Relaxed structures from a DFT study of Ni on Ti's site at the top of the slip by 1/2[1-10] on (110) in TiN (Fm-3m)

They can include metastable forms and reference structures, such as a clean host or a free molecule. Learned potentials proposed many of the starting structures, and made any amorphous part.

A guest at one site (N60NiTi59), relaxed in r2SCAN with the slip held:
120
Lattice="5.9855 -4.2324 0 5.9855 4.2324 0 0 -2.1162 22.8036" pbc="T T T"
Ti 7.482 -2.114 0.75
Ti 4.45 -2.117 0.836
N 1.496 0 0.801
N 4.489 0 0.799
N 7.482 -0.001 0.802
N 10.474 0 0.799
Ti 4.528 2.116 0.836
Ti 7.482 2.116 0.785
Ti 5.983 -4.225 2.308
N 2.98 -2.116 2.311
N 5.985 -2.116 2.297
N 8.978 -2.116 2.297
Ti 2.996 0.007 2.307
Ti 5.982 -0.007 2.307
Ti 8.981 -0.007 2.307
N 5.999 2.116 2.311
Ti 4.485 -2.116 3.796
Ti 7.482 -2.115 3.78
N 1.496 0.002 3.795
N 4.489 0 3.792
N 7.482 -0.003 3.795
N 10.475 0 3.792
Ti 4.493 2.116 3.796
Ti 7.482 2.116 3.768
Ti 5.983 -4.232 5.282
N 2.991 -2.116 5.293
N 5.987 -2.116 5.289
N 8.977 -2.116 5.289
Ti 2.995 0 5.281
Ti 5.983 -0.001 5.281
Ti 8.981 -0.001 5.281
N 5.987 2.116 5.293
Ti 4.491 -2.116 6.798
Ti 7.482 -2.115 6.795
N 1.496 0 6.781
N 4.49 0 6.781
N 7.482 0 6.781
N 10.474 0 6.781
Ti 4.487 2.116 6.798
Ti 7.482 2.116 6.795
Ti 5.986 -4.233 8.291
N 2.993 -2.116 8.301
N 5.986 -2.116 8.303
N 8.978 -2.116 8.303
Ti 2.993 -0.001 8.291
Ti 5.985 0.001 8.292
Ti 8.979 0.001 8.292
N 5.986 2.116 8.302
Ti 4.488 -2.116 9.7
Ti 7.482 -2.117 9.7
N 1.497 0 9.714
N 4.488 0 9.715
N 7.482 -0.001 9.716
N 10.476 0 9.715
Ti 4.49 2.116 9.7
Ti 7.482 2.117 9.701
Ti 4.491 -4.232 11.709
Ti 7.482 -4.234 11.712
N 1.496 -2.118 11.694
N 4.488 -2.116 11.692
N 7.482 -2.114 11.695
N 10.475 -2.116 11.692
Ti 4.488 0 11.709
Ti 7.482 0 11.711
N 5.986 -4.233 13.105
Ti 2.993 -2.115 13.116
Ti 5.983 -2.117 13.112
Ti 8.981 -2.117 13.112
N 2.992 0 13.105
N 5.988 0 13.103
N 8.976 0 13.103
Ti 5.985 2.117 13.116
Ti 4.487 -4.233 14.608
Ti 7.482 -4.229 14.609
N 1.496 -2.115 14.624
N 4.49 -2.116 14.629
N 7.482 -2.117 14.627
N 10.473 -2.116 14.629
Ti 4.491 0 14.608
Ti 7.482 -0.003 14.635
N 5.989 -4.233 16.119
Ti 2.989 -2.109 16.125
Ti 5.981 -2.123 16.131
Ti 8.983 -2.123 16.131
N 2.989 -0.001 16.119
N 5.991 0.001 16.114
N 8.972 0.001 16.114
Ti 5.99 2.123 16.125
Ti 4.456 -4.235 17.59
Ti 7.482 -4.222 17.622
N 1.496 -2.115 17.619
N 4.491 -2.116 17.625
N 7.482 -2.119 17.625
N 10.473 -2.116 17.625
Ti 4.523 -0.004 17.589
Ti 7.482 -0.005 17.631
N 5.89 -4.222 19.062
Ti 2.996 -2.098 19.116
Ti 6.005 -2.147 19.136
Ti 8.959 -2.147 19.136
N 3.089 0.01 19.062
N 5.989 0.002 19.12
N 8.975 0.002 19.12
Ti 5.982 2.134 19.116
Ni 7.482 -4.407 20.089
Ti 4.504 -4.212 20.637
N 1.496 -2.125 20.643
N 4.488 -2.095 20.617
N 10.475 -2.095 20.617
N 7.482 -2.045 20.645
Ti 4.473 0.02 20.636
Ti 7.482 0.03 20.604
Ti 6.007 -2.161 22.091
Ti 8.957 -2.161 22.091
Ti 2.979 -2.076 22.098
N 5.987 0 22.107
N 8.977 0 22.107
Ti 5.999 2.156 22.098
N 5.936 -4.228 22.173
N 3.042 0.005 22.173

A guest at one site (N60NiTi59), relaxed in r2SCAN with the slip held:
120
Lattice="5.9855 -4.2324 0 5.9855 4.2324 0 0 -2.1162 22.8036" pbc="T T T"
Ti 4.502 -2.078 0.789
Ti 7.469 -2.078 0.789
N 1.494 -0.001 0.794
N 10.477 -0.001 0.794
Ti 4.508 2.073 0.781
Ti 7.463 2.073 0.781
N 4.438 0.004 0.86
N 7.533 0.004 0.86
Ti 5.985 -4.232 2.289
N 2.992 -2.117 2.294
N 5.985 -2.116 2.296
N 8.979 -2.117 2.294
Ti 2.957 0 2.335
Ti 5.985 0.001 2.254
Ti 9.014 0 2.335
N 5.985 2.115 2.296
Ti 4.489 -2.112 3.782
Ti 7.482 -2.112 3.782
N 1.484 0 3.802
N 4.489 0 3.785
N 7.482 0 3.785
N 10.487 0 3.802
Ti 4.488 2.112 3.782
Ti 7.483 2.112 3.782
Ti 5.985 -4.233 5.26
N 2.993 -2.116 5.285
N 5.985 -2.113 5.289
N 8.978 -2.116 5.285
Ti 2.994 0 5.284
Ti 5.985 0.001 5.272
Ti 8.977 0 5.284
N 5.985 2.113 5.289
Ti 4.486 -2.117 6.792
Ti 7.484 -2.117 6.792
N 1.495 0 6.779
N 4.49 0 6.776
N 7.481 0 6.776
N 10.476 0 6.779
Ti 4.487 2.117 6.793
Ti 7.484 2.117 6.793
Ti 5.985 -4.233 8.288
N 2.993 -2.116 8.298
N 5.985 -2.117 8.299
N 8.978 -2.116 8.298
Ti 2.996 0 8.293
Ti 5.985 0.001 8.284
Ti 8.975 0 8.293
N 5.985 2.116 8.3
Ti 4.488 -2.116 9.695
Ti 7.482 -2.116 9.695
N 1.495 -0.001 9.711
N 4.491 0 9.712
N 7.48 0 9.712
N 10.476 -0.001 9.711
Ti 4.487 2.117 9.695
Ti 7.484 2.117 9.695
Ti 4.488 -4.232 11.706
Ti 7.483 -4.232 11.706
N 1.496 -2.116 11.69
N 4.491 -2.116 11.688
N 7.48 -2.116 11.688
N 10.474 -2.116 11.69
Ti 4.49 -0.001 11.705
Ti 7.481 -0.001 11.705
N 5.985 -4.233 13.103
Ti 2.998 -2.117 13.115
Ti 5.985 -2.116 13.118
Ti 8.973 -2.117 13.115
N 2.993 0 13.102
N 5.985 0.001 13.104
N 8.978 0 13.102
Ti 5.985 2.115 13.108
Ti 4.487 -4.237 14.607
Ti 7.484 -4.237 14.607
N 1.493 -2.116 14.623
N 4.488 -2.116 14.624
N 7.483 -2.116 14.624
N 10.478 -2.116 14.623
Ti 4.486 0.005 14.606
Ti 7.484 0.005 14.606
N 5.985 -4.231 16.112
Ti 2.996 -2.117 16.119
Ti 5.985 -2.114 16.112
Ti 8.975 -2.117 16.119
N 2.993 0 16.114
N 5.985 -0.002 16.113
N 8.978 0 16.114
Ti 5.985 2.115 16.143
Ti 4.49 -4.227 17.619
Ti 7.481 -4.227 17.619
N 1.49 -2.115 17.607
N 4.493 -2.117 17.615
N 7.478 -2.117 17.615
N 10.481 -2.115 17.607
Ti 4.486 -0.006 17.623
Ti 7.484 -0.006 17.623
N 5.985 -4.232 19.108
Ti 2.962 -2.119 19.067
Ti 5.985 -2.108 19.098
Ti 9.009 -2.119 19.067
N 2.995 0.001 19.115
N 5.985 -0.002 19.115
N 8.976 0.001 19.115
Ti 5.985 2.113 19.103
Ti 4.484 -4.211 20.616
Ti 7.487 -4.211 20.616
N 1.49 -2.113 20.615
N 4.39 -2.106 20.557
N 7.581 -2.106 20.557
N 10.481 -2.113 20.615
Ti 4.507 -0.033 20.632
Ti 7.464 -0.033 20.632
Ni 5.985 -2.296 21.579
N 5.985 -4.243 22.132
Ti 3.014 -2.096 22.127
Ti 8.957 -2.096 22.127
N 2.993 0.021 22.108
N 8.978 0.021 22.108
N 5.985 0.077 22.135
Ti 5.985 2.145 22.098
